Relaxed structures from a DFT study of Ca on In's site at the inversion domain boundary of the type IDB* on (10-10) in InN (P63mc)

They can include metastable forms and reference structures, such as a clean host or a free molecule. Learned potentials proposed many of the starting structures, and made any amorphous part.

A guest at one site (CaIn143N144, charge -1), relaxed in r2SCAN:
288
Lattice="10.6427 0 0 0 11.4441 0 0 0 36.9844" pbc="T T T"
N 0.001 3.559 0.949
N 3.547 3.559 0.949
N 7.095 3.56 0.931
In 0.001 0.008 0.968
In 3.547 0.008 0.968
In 7.095 0.005 0.963
In -0.001 5.729 0.966
In 3.548 5.729 0.966
In 7.095 5.729 0.961
N 0 9.281 0.957
N 3.547 9.281 0.957
N 7.095 9.28 0.953
N 1.774 0.701 1.98
N 5.323 0.696 1.978
N 8.868 0.696 1.978
In 1.774 2.872 1.987
In 5.328 2.867 1.969
In 8.863 2.867 1.969
N 1.774 6.421 1.978
N 5.324 6.423 1.976
N 8.867 6.423 1.976
In 1.774 8.591 1.991
In 5.323 8.592 1.989
In 8.868 8.592 1.989
In 1.774 0.024 4.046
In 5.322 0.017 4.043
In 8.868 0.017 4.043
N 1.774 3.558 4.024
N 5.338 3.562 3.993
N 8.853 3.562 3.993
In 1.774 5.729 4.04
In 5.322 5.728 4.035
In 8.869 5.728 4.035
N 1.774 9.296 4.026
N 5.327 9.289 4.027
N 8.863 9.29 4.027
In 3.569 2.875 5.046
In 10.621 2.875 5.046
N 3.549 6.439 5.034
N 10.641 6.439 5.034
In -0.001 8.598 5.048
In 3.549 8.598 5.048
N 3.551 0.698 5.059
N 7.095 0.709 5.057
N 10.64 0.698 5.059
In 7.095 2.882 5.055
N 7.095 6.419 5.057
In 7.095 8.587 5.056
N 3.661 3.611 7.024
N 10.529 3.611 7.024
In 0.014 0.012 7.134
In 3.534 0.012 7.134
In 7.095 0.022 7.119
N 7.095 3.565 7.104
In 3.572 5.733 7.096
In 7.095 5.724 7.122
In 10.619 5.733 7.095
N 3.553 9.28 7.095
N 7.095 9.302 7.097
N 10.637 9.28 7.095
N 1.774 0.584 8.147
N 5.323 0.68 8.115
N 8.868 0.68 8.115
In 5.321 2.896 8.096
In 8.869 2.896 8.096
Ca 1.774 2.965 8.136
N 1.774 6.386 8.098
N 5.332 6.429 8.11
N 8.858 6.429 8.11
In 1.774 8.62 8.104
In 5.325 8.624 8.103
In 8.865 8.624 8.103
In 1.774 0.691 10.277
In 5.317 0.669 10.272
In 8.874 0.669 10.272
N 5.319 2.874 10.275
N 8.872 2.874 10.275
In 1.774 6.366 10.263
In 5.321 6.39 10.265
In 8.87 6.39 10.265
N 1.774 8.571 10.27
N 5.322 8.599 10.27
N 8.868 8.599 10.27
N 1.774 2.852 10.431
In 3.552 3.54 11.302
In 7.095 3.547 11.255
In 10.639 3.54 11.302
N 3.555 5.714 11.281
N 7.095 5.715 11.275
N 10.636 5.714 11.281
In 0.005 9.271 11.252
In 3.543 9.271 11.252
In 7.095 9.277 11.255
N 3.552 11.429 11.287
N 7.095 11.441 11.279
N 10.639 11.429 11.287
In 3.549 0.698 13.322
In 7.095 0.699 13.321
In 10.641 0.698 13.321
N 7.095 2.868 13.327
In -0.001 6.419 13.32
In 3.549 6.419 13.32
In 7.095 6.42 13.316
N 0 8.586 13.321
N 3.548 8.586 13.321
N 7.095 8.587 13.319
N 3.568 2.862 13.372
N 10.623 2.862 13.372
N 1.774 0.003 14.348
In 1.774 3.548 14.342
N 1.774 5.723 14.345
N 5.325 5.73 14.349
N 8.866 5.73 14.349
In 1.774 9.277 14.333
In 5.321 9.277 14.333
In 8.869 9.277 14.333
N 5.324 0.002 14.35
N 8.866 0.002 14.35
In 5.334 3.558 14.358
In 8.857 3.558 14.358
In 1.774 0.698 16.387
In 5.323 0.697 16.389
In 8.868 0.697 16.389
N 1.774 2.867 16.405
N 5.328 2.866 16.413
N 8.863 2.866 16.413
In 1.774 6.417 16.385
In 5.323 6.422 16.389
In 8.868 6.422 16.389
N 1.774 8.588 16.392
N 5.322 8.591 16.393
N 8.869 8.591 16.393
N 0 0.007 17.418
N 3.548 0.007 17.418
N 7.095 0.006 17.422
In 0 3.558 17.414
In 3.548 3.558 17.414
In 7.095 3.56 17.427
N 0 5.729 17.417
N 3.548 5.729 17.417
N 7.095 5.731 17.421
In 0.001 9.281 17.407
In 3.547 9.281 17.407
In 7.095 9.281 17.409
In 0 0.698 19.459
In 3.548 0.698 19.459
In 7.095 0.698 19.462
N 0 2.869 19.469
N 3.548 2.868 19.469
N 7.095 2.867 19.479
In 0 6.42 19.458
In 3.547 6.42 19.458
In 7.095 6.422 19.462
N 0 8.591 19.463
N 3.548 8.591 19.463
N 7.095 8.592 19.465
N 1.774 0.008 20.488
N 5.321 0.008 20.489
N 8.87 0.008 20.489
In 1.774 3.56 20.483
In 5.32 3.56 20.486
In 8.871 3.56 20.486
N 1.774 5.73 20.487
N 5.321 5.731 20.488
N 8.87 5.731 20.488
In 1.774 9.282 20.479
In 5.321 9.282 20.48
In 8.87 9.282 20.48
In 1.774 0.696 22.533
In 5.321 0.696 22.534
In 8.869 0.696 22.534
N 1.774 2.867 22.535
N 5.321 2.867 22.538
N 8.87 2.867 22.538
In 1.774 6.419 22.533
In 5.321 6.419 22.534
In 8.869 6.419 22.534
N 1.774 8.59 22.532
N 5.321 8.59 22.533
N 8.869 8.59 22.533
In 0.001 3.562 23.548
In 3.547 3.562 23.548
In 7.095 3.562 23.548
In 0 9.284 23.546
In 3.547 9.284 23.546
In 7.095 9.284 23.546
N 0.001 0.007 23.557
N 3.547 0.007 23.557
N 7.095 0.007 23.557
N 0.001 5.73 23.557
N 3.547 5.73 23.557
N 7.095 5.73 23.557
In 0 0.691 25.612
In 3.548 0.691 25.612
In 7.095 0.691 25.612
N 0 2.856 25.597
N 3.548 2.856 25.597
N 7.095 2.856 25.597
In 0 6.414 25.612
In 3.548 6.414 25.612
In 7.095 6.414 25.612
N 0 8.579 25.596
N 3.548 8.579 25.596
N 7.095 8.579 25.596
N 1.774 0.015 26.602
N 5.321 0.015 26.602
N 8.869 0.015 26.602
In 1.774 3.531 26.595
In 5.321 3.531 26.595
In 8.869 3.531 26.595
N 1.774 5.738 26.602
N 5.321 5.738 26.602
N 8.869 5.738 26.602
In 1.774 9.253 26.595
In 5.322 9.253 26.595
In 8.869 9.253 26.595
In 1.774 0.03 28.763
In 5.321 0.03 28.763
In 8.869 0.03 28.763
N 1.774 3.546 28.754
N 5.321 3.546 28.754
N 8.869 3.546 28.754
In 1.774 5.753 28.763
In 5.321 5.753 28.763
In 8.869 5.753 28.763
N 1.774 9.267 28.755
N 5.321 9.267 28.755
N 8.869 9.267 28.755
In 0 2.87 29.746
In 3.547 2.87 29.746
In 7.095 2.87 29.746
In 0 8.592 29.748
In 3.548 8.592 29.748
In 7.095 8.592 29.748
N 0 0.705 29.76
N 3.548 0.705 29.76
N 7.095 0.705 29.761
N 0 6.427 29.76
N 3.548 6.427 29.76
N 7.095 6.427 29.76
In 0.001 0 31.813
In 3.547 0 31.813
In 7.095 0 31.813
N 0.001 3.555 31.797
N 3.547 3.555 31.797
N 7.095 3.555 31.798
In 0.001 5.722 31.812
In 3.547 5.722 31.812
In 7.095 5.722 31.813
N 0.001 9.277 31.8
N 3.547 9.277 31.8
N 7.095 9.277 31.801
N 1.774 0.695 32.824
N 5.321 0.695 32.823
N 8.869 0.695 32.823
In 1.774 2.866 32.824
In 5.32 2.866 32.821
In 8.87 2.866 32.821
N 1.774 6.418 32.824
N 5.321 6.418 32.822
N 8.869 6.418 32.822
In 1.774 8.589 32.827
In 5.321 8.588 32.826
In 8.869 8.588 32.826
In 1.774 0.004 34.879
In 5.32 0.004 34.878
In 8.87 0.004 34.878
N 1.774 3.557 34.865
N 5.318 3.556 34.862
N 8.872 3.556 34.862
In 1.774 5.727 34.879
In 5.321 5.726 34.877
In 8.87 5.726 34.877
N 1.774 9.278 34.871
N 5.32 9.278 34.87
N 8.87 9.278 34.87
N 0 0.696 35.894
N 3.548 0.696 35.894
N 7.095 0.694 35.89
In 0.001 2.867 35.896
In 3.547 2.867 35.896
In 7.095 2.865 35.885
N 0 6.418 35.893
N 3.548 6.418 35.893
N 7.095 6.419 35.888
In 0 8.589 35.902
In 3.548 8.589 35.902
In 7.095 8.588 35.899

A guest at one site (CaIn143N144, charge -1), relaxed in r2SCAN:
288
Lattice="10.6427 0 0 0 11.4441 0 0 0 36.9844" pbc="T T T"
In 3.558 0.001 0.948
In 7.085 0.001 0.948
In 0 0.01 0.962
N 0 3.554 0.958
N 3.55 3.556 0.952
N 7.092 3.556 0.952
In 0 5.725 0.969
In 3.549 5.725 0.966
In 7.094 5.725 0.966
N 0 9.281 0.954
N 3.552 9.274 0.951
N 7.091 9.274 0.951
N 1.792 0.694 1.941
N 8.851 0.694 1.941
N 5.321 0.694 1.977
In 1.777 2.86 1.987
In 5.321 2.865 1.989
In 8.866 2.86 1.987
N 1.776 6.42 1.976
N 5.321 6.414 1.984
N 8.867 6.42 1.976
In 1.775 8.59 1.984
In 5.321 8.585 1.989
In 8.868 8.59 1.984
In 1.77 0.014 4.008
In 5.321 0.008 4.04
In 8.873 0.014 4.008
N 1.789 3.569 4.02
N 5.321 3.555 4.031
N 8.853 3.569 4.02
In 1.78 5.731 4.036
In 5.321 5.726 4.044
In 8.863 5.731 4.036
N 1.775 9.278 4.022
N 5.321 9.28 4.028
N 8.868 9.278 4.022
N 0 0.744 4.901
In 0 2.867 5.028
N 0 6.394 5.046
N 3.546 0.687 5.053
N 7.097 0.687 5.053
In 3.546 2.856 5.056
In 7.097 2.856 5.056
N 3.55 6.424 5.058
N 7.093 6.424 5.058
In 0 8.57 5.055
In 3.545 8.593 5.054
In 7.098 8.593 5.054
Ca 0 0.029 7.102
In 3.546 0.01 7.131
In 7.097 0.01 7.131
N 0 3.55 7.098
N 3.558 3.573 7.096
N 7.085 3.573 7.096
In 0 5.726 7.118
In 3.553 5.729 7.118
In 7.09 5.729 7.118
N 0 9.166 7.096
N 3.546 9.28 7.102
N 7.097 9.28 7.102
N 5.321 0.674 8.113
In 1.787 2.885 8.114
In 5.321 2.874 8.098
In 8.855 2.885 8.114
N 1.782 6.373 8.123
N 5.321 6.413 8.114
N 8.861 6.373 8.123
In 1.765 8.591 8.097
In 5.321 8.619 8.101
In 8.877 8.591 8.097
N 1.875 0.723 8.18
N 8.768 0.723 8.18
In 1.796 0.689 10.288
In 5.321 0.661 10.267
In 8.847 0.689 10.288
N 1.77 2.909 10.294
N 5.321 2.872 10.27
N 8.873 2.909 10.294
In 1.777 6.379 10.275
In 5.321 6.398 10.27
In 8.866 6.379 10.275
N 1.777 8.587 10.271
N 5.321 8.604 10.269
N 8.866 8.587 10.271
In 0 9.283 11.243
N 0 0.006 11.281
In 0 3.566 11.274
In 3.554 3.556 11.261
In 7.089 3.556 11.261
N 0 5.731 11.291
N 3.556 5.722 11.287
N 7.087 5.722 11.287
In 3.545 9.278 11.255
In 7.098 9.278 11.255
N 3.562 11.439 11.308
N 7.081 11.439 11.308
In 0 0.703 13.321
In 3.554 0.705 13.336
In 7.089 0.705 13.336
N 0 2.87 13.338
N 3.551 2.873 13.331
N 7.092 2.873 13.331
In 0 6.436 13.325
In 3.549 6.427 13.325
In 7.094 6.427 13.325
N 0 8.602 13.318
N 3.548 8.593 13.324
N 7.094 8.593 13.324
In 1.775 3.562 14.339
In 5.321 3.563 14.344
In 8.868 3.562 14.339
N 1.774 5.734 14.348
N 8.869 5.734 14.348
In 1.774 9.286 14.333
In 5.321 9.284 14.337
In 8.869 9.286 14.333
N 1.774 0.012 14.353
N 5.321 0.009 14.367
N 8.869 0.012 14.353
N 5.321 5.734 14.353
In 1.773 0.704 16.391
In 5.321 0.704 16.401
In 8.87 0.704 16.391
N 1.775 2.875 16.398
N 5.321 2.874 16.402
N 8.868 2.875 16.398
In 1.774 6.426 16.388
In 5.321 6.426 16.392
In 8.869 6.426 16.388
N 1.774 8.596 16.393
N 5.321 8.596 16.396
N 8.869 8.596 16.393
N 0 0.013 17.421
N 3.545 0.012 17.424
N 7.098 0.012 17.424
In 0 3.565 17.411
In 3.547 3.565 17.414
In 7.096 3.565 17.414
N 0 5.735 17.418
N 3.547 5.735 17.42
N 7.096 5.735 17.42
In 0 9.287 17.408
In 3.547 9.286 17.41
In 7.096 9.286 17.41
In 0 0.703 19.462
In 3.547 0.703 19.464
In 7.096 0.703 19.464
N 0 2.874 19.465
N 3.547 2.873 19.468
N 7.095 2.873 19.468
In 0 6.425 19.46
In 3.547 6.425 19.461
In 7.095 6.425 19.461
N 0 8.595 19.463
N 3.547 8.595 19.464
N 7.096 8.595 19.464
N 1.773 0.012 20.49
N 5.321 0.012 20.489
N 8.87 0.012 20.49
In 1.773 3.564 20.483
In 5.321 3.564 20.483
In 8.87 3.564 20.483
N 1.773 5.734 20.488
N 5.321 5.734 20.488
N 8.869 5.734 20.488
In 1.773 9.286 20.481
In 5.321 9.286 20.481
In 8.869 9.286 20.481
In 1.774 0.699 22.535
In 5.321 0.699 22.535
In 8.869 0.699 22.535
N 1.774 2.87 22.534
N 5.321 2.87 22.534
N 8.869 2.87 22.534
In 1.774 6.421 22.534
In 5.321 6.421 22.534
In 8.869 6.421 22.534
N 1.774 8.592 22.532
N 5.321 8.592 22.532
N 8.869 8.592 22.532
In 0 3.564 23.547
In 3.548 3.564 23.547
In 7.095 3.564 23.547
In 0 9.286 23.546
In 3.548 9.286 23.546
In 7.095 9.286 23.546
N 0 0.009 23.557
N 3.548 0.009 23.556
N 7.095 0.009 23.556
N 0 5.731 23.556
N 3.548 5.731 23.556
N 7.095 5.731 23.556
In 0 0.692 25.612
In 3.548 0.692 25.612
In 7.095 0.692 25.612
N 0 2.857 25.596
N 3.548 2.857 25.596
N 7.095 2.857 25.596
In 0 6.414 25.612
In 3.548 6.414 25.612
In 7.095 6.414 25.612
N 0 8.578 25.595
N 3.548 8.579 25.595
N 7.095 8.579 25.595
N 1.774 0.015 26.6
N 5.321 0.015 26.6
N 8.869 0.015 26.6
In 1.774 3.531 26.596
In 5.321 3.53 26.596
In 8.869 3.531 26.596
N 1.774 5.738 26.602
N 5.321 5.738 26.602
N 8.869 5.738 26.602
In 1.774 9.252 26.595
In 5.321 9.252 26.595
In 8.869 9.252 26.595
In 1.773 0.029 28.762
In 5.321 0.029 28.762
In 8.87 0.029 28.762
N 1.773 3.544 28.754
N 5.321 3.544 28.755
N 8.869 3.544 28.754
In 1.773 5.751 28.764
In 5.321 5.751 28.764
In 8.869 5.751 28.764
N 1.773 9.266 28.753
N 5.321 9.266 28.753
N 8.869 9.266 28.753
In 0 2.868 29.748
In 3.547 2.868 29.747
In 7.096 2.868 29.747
In 0 8.59 29.747
In 3.547 8.59 29.746
In 7.096 8.59 29.746
N 0 0.704 29.759
N 3.547 0.704 29.756
N 7.096 0.704 29.756
N 0 6.426 29.761
N 3.547 6.425 29.76
N 7.095 6.425 29.76
N 0 3.553 31.8
N 3.547 3.553 31.799
N 7.096 3.553 31.799
In 0 5.72 31.814
In 3.547 5.72 31.813
In 7.096 5.72 31.813
N 0 9.275 31.799
N 3.547 9.275 31.798
N 7.096 9.275 31.798
In 0 11.442 31.811
In 3.546 11.442 31.808
In 7.097 11.442 31.808
N 1.774 0.693 32.819
N 5.321 0.694 32.811
N 8.869 0.693 32.819
In 1.774 2.864 32.827
In 5.321 2.864 32.823
In 8.869 2.864 32.827
N 1.774 6.415 32.824
N 5.321 6.415 32.822
N 8.869 6.415 32.824
In 1.774 8.586 32.826
In 5.321 8.585 32.822
In 8.869 8.586 32.826
In 1.774 0.002 34.875
In 5.321 0 34.863
In 8.869 0.002 34.875
N 1.774 3.553 34.87
N 5.321 3.554 34.865
N 8.869 3.553 34.87
In 1.773 5.723 34.88
In 5.321 5.722 34.877
In 8.869 5.723 34.88
N 1.774 9.275 34.868
N 5.321 9.274 34.864
N 8.869 9.275 34.868
N 0 0.694 35.885
N 3.553 0.693 35.877
N 7.09 0.693 35.877
In 0 2.863 35.902
In 3.549 2.863 35.899
In 7.094 2.863 35.899
N 0 6.415 35.895
N 3.549 6.414 35.892
N 7.094 6.414 35.892
In 0 8.586 35.901
In 3.549 8.584 35.897
In 7.094 8.584 35.897

A guest at one site (CaIn143N144, charge -1), relaxed in r2SCAN:
288
Lattice="10.6427 0 0 0 11.4441 0 0 0 36.9844" pbc="T T T"
N 3.563 3.566 0.924
N 7.079 3.566 0.924
In 0 0.028 0.97
In 3.549 0.021 0.966
In 7.093 0.021 0.966
N 0 3.562 0.952
In 0 5.732 0.968
In 3.547 5.732 0.965
In 7.095 5.732 0.965
N 0 9.3 0.956
N 3.553 9.293 0.955
N 7.09 9.293 0.955
N 1.778 0.706 1.981
N 5.321 0.714 1.983
N 8.864 0.706 1.981
In 1.794 2.887 1.982
In 5.321 2.889 1.988
In 8.849 2.887 1.982
N 1.775 6.442 1.965
N 5.321 6.427 1.985
N 8.868 6.442 1.965
In 1.775 8.603 1.982
In 5.321 8.598 1.99
In 8.868 8.603 1.982
In 1.764 0.005 4.044
In 5.321 0.027 4.04
In 8.879 0.005 4.044
N 1.88 3.617 3.963
N 5.321 3.566 4.036
N 8.762 3.617 3.963
In 1.791 5.744 4.027
In 5.321 5.73 4.043
In 8.852 5.744 4.027
N 1.783 9.269 4.029
N 5.321 9.299 4.031
N 8.86 9.269 4.029
In 3.545 2.88 5.04
In 7.097 2.88 5.04
N 0 0.593 5.064
N 3.547 0.703 5.061
N 7.096 0.703 5.061
Ca 0 2.911 5.073
N 0 6.416 5.063
N 3.559 6.441 5.067
N 7.084 6.441 5.067
In 0 8.598 5.055
In 3.553 8.599 5.056
In 7.09 8.599 5.056
In 0 0.005 7.11
In 3.544 0.029 7.116
In 7.099 0.028 7.116
N 3.544 3.567 7.114
N 7.098 3.567 7.114
In 0 5.745 7.142
In 3.546 5.733 7.112
In 7.096 5.733 7.112
N 0 9.276 7.121
N 3.551 9.306 7.109
N 7.091 9.306 7.109
N 0 3.625 7.273
N 1.773 0.686 8.125
N 5.321 0.692 8.116
N 8.87 0.686 8.125
In 1.771 2.906 8.141
In 5.321 2.898 8.103
In 8.872 2.906 8.142
N 1.789 6.431 8.116
N 5.321 6.41 8.112
N 8.853 6.431 8.116
In 1.78 8.625 8.108
In 5.321 8.617 8.101
In 8.862 8.625 8.108
In 1.776 0.654 10.276
In 5.321 0.667 10.269
In 8.866 0.654 10.276
N 1.786 2.853 10.313
N 5.321 2.873 10.277
N 8.855 2.853 10.313
In 1.776 6.387 10.265
In 5.321 6.383 10.264
In 8.866 6.387 10.265
N 1.775 8.596 10.28
N 5.321 8.59 10.271
N 8.866 8.596 10.28
In 0 3.543 11.254
In 3.554 3.545 11.272
In 7.088 3.545 11.272
N 0 5.711 11.273
N 3.549 5.712 11.28
N 7.093 5.712 11.28
In -0.001 9.267 11.259
In 3.551 9.267 11.259
In 7.091 9.267 11.259
N 0 11.429 11.285
N 3.553 11.43 11.284
N 7.088 11.43 11.284
In -0.001 0.698 13.321
In 3.548 0.694 13.323
In 7.093 0.694 13.323
N -0.001 2.864 13.327
N 3.552 2.861 13.336
N 7.09 2.861 13.336
In -0.001 6.413 13.316
In 3.548 6.417 13.321
In 7.094 6.417 13.321
N -0.001 8.58 13.324
N 3.548 8.583 13.325
N 7.093 8.583 13.325
N 1.773 0 14.345
N 5.321 -0.001 14.35
N 8.868 0 14.345
In 1.773 3.551 14.337
In 5.321 3.553 14.348
In 8.869 3.551 14.337
N 1.773 5.722 14.344
N 5.321 5.724 14.347
N 8.868 5.722 14.344
In 1.773 9.273 14.334
In 5.321 9.274 14.338
In 8.869 9.273 14.334
In 1.773 0.694 16.387
In 5.321 0.694 16.39
In 8.868 0.694 16.387
N 1.773 2.864 16.395
N 5.321 2.863 16.402
N 8.868 2.864 16.395
In 1.773 6.416 16.385
In 5.321 6.417 16.389
In 8.869 6.416 16.385
N 1.773 8.586 16.392
N 5.321 8.586 16.395
N 8.868 8.586 16.392
N -0.001 0.003 17.415
N 3.546 0.003 17.416
N 7.095 0.003 17.416
In -0.001 3.555 17.41
In 3.545 3.555 17.412
In 7.096 3.555 17.412
N -0.001 5.726 17.414
N 3.546 5.726 17.415
N 7.095 5.726 17.415
In -0.001 9.277 17.408
In 3.546 9.277 17.409
In 7.095 9.277 17.409
In -0.001 0.695 19.458
In 3.546 0.695 19.459
In 7.095 0.695 19.459
N -0.001 2.865 19.462
N 3.546 2.865 19.464
N 7.095 2.865 19.464
In -0.001 6.417 19.458
In 3.546 6.417 19.459
In 7.095 6.417 19.459
N -0.001 8.587 19.461
N 3.547 8.587 19.462
N 7.095 8.587 19.462
N 1.773 0.004 20.485
N 5.321 0.004 20.484
N 8.869 0.004 20.485
In 1.772 3.556 20.481
In 5.321 3.556 20.481
In 8.869 3.556 20.481
N 1.773 5.727 20.484
N 5.321 5.727 20.484
N 8.869 5.727 20.484
In 1.773 9.278 20.48
In 5.321 9.278 20.48
In 8.868 9.278 20.48
In 1.773 0.693 22.532
In 5.321 0.693 22.532
In 8.868 0.693 22.532
N 1.773 2.864 22.53
N 5.321 2.864 22.53
N 8.868 2.864 22.53
In 1.773 6.415 22.532
In 5.321 6.415 22.532
In 8.868 6.415 22.532
N 1.773 8.586 22.53
N 5.321 8.586 22.53
N 8.868 8.586 22.53
In -0.001 3.558 23.545
In 3.547 3.558 23.545
In 7.094 3.558 23.545
In -0.001 9.281 23.545
In 3.547 9.28 23.545
In 7.094 9.28 23.545
N -0.001 0.003 23.553
N 3.547 0.003 23.553
N 7.094 0.003 23.553
N -0.001 5.726 23.552
N 3.547 5.726 23.552
N 7.094 5.726 23.552
In -0.001 0.687 25.611
In 3.547 0.687 25.611
In 7.095 0.687 25.611
N -0.001 2.852 25.592
N 3.547 2.852 25.592
N 7.095 2.852 25.592
In -0.001 6.41 25.61
In 3.547 6.41 25.61
In 7.094 6.41 25.61
N -0.001 8.575 25.593
N 3.547 8.575 25.593
N 7.094 8.575 25.593
N 1.773 0.011 26.598
N 5.321 0.011 26.599
N 8.868 0.011 26.598
In 1.773 3.527 26.593
In 5.321 3.527 26.594
In 8.869 3.527 26.593
N 1.773 5.734 26.598
N 5.321 5.734 26.598
N 8.868 5.734 26.598
In 1.773 9.248 26.595
In 5.321 9.248 26.595
In 8.868 9.248 26.595
N 1.772 3.543 28.749
N 5.321 3.542 28.75
N 8.869 3.543 28.749
In 1.773 0.027 28.763
In 5.321 0.027 28.763
In 8.869 0.027 28.763
In 1.773 5.749 28.762
In 5.321 5.749 28.762
In 8.869 5.749 28.762
N 1.773 9.264 28.752
N 5.321 9.264 28.753
N 8.869 9.264 28.752
In 0 2.868 29.745
In 3.546 2.868 29.743
In 7.096 2.868 29.743
In 0 8.59 29.749
In 3.547 8.59 29.748
In 7.095 8.59 29.748
N 0 0.703 29.757
N 3.547 0.703 29.756
N 7.095 0.703 29.756
N 0 6.425 29.757
N 3.547 6.425 29.756
N 7.095 6.425 29.756
In 0 0.001 31.814
In 3.546 0 31.812
In 7.096 0 31.812
N 0 3.556 31.794
N 3.544 3.556 31.791
N 7.098 3.556 31.791
In 0 5.723 31.814
In 3.547 5.723 31.812
In 7.096 5.723 31.812
N 0 9.278 31.799
N 3.546 9.278 31.798
N 7.096 9.278 31.798
N 1.773 0.697 32.821
N 5.321 0.697 32.817
N 8.869 0.697 32.821
In 1.773 2.869 32.823
In 5.321 2.868 32.812
In 8.87 2.869 32.823
N 1.774 6.42 32.821
N 5.321 6.42 32.817
N 8.868 6.42 32.821
In 1.773 8.591 32.829
In 5.321 8.59 32.825
In 8.869 8.591 32.829
N 5.321 3.563 34.845
In 1.773 0.009 34.88
In 5.321 0.007 34.875
In 8.869 0.009 34.88
N 1.773 3.562 34.861
N 8.87 3.562 34.861
In 1.774 5.731 34.88
In 5.321 5.731 34.876
In 8.868 5.731 34.88
N 1.773 9.283 34.87
N 5.321 9.282 34.865
N 8.869 9.283 34.87
N 0 0.704 35.891
N 3.549 0.7 35.888
N 7.093 0.7 35.888
In 0 2.875 35.9
In 3.553 2.872 35.883
In 7.089 2.872 35.883
N 0 6.425 35.891
N 3.549 6.426 35.89
N 7.093 6.426 35.89
In 0 8.595 35.905
In 3.549 8.596 35.902
In 7.094 8.596 35.902
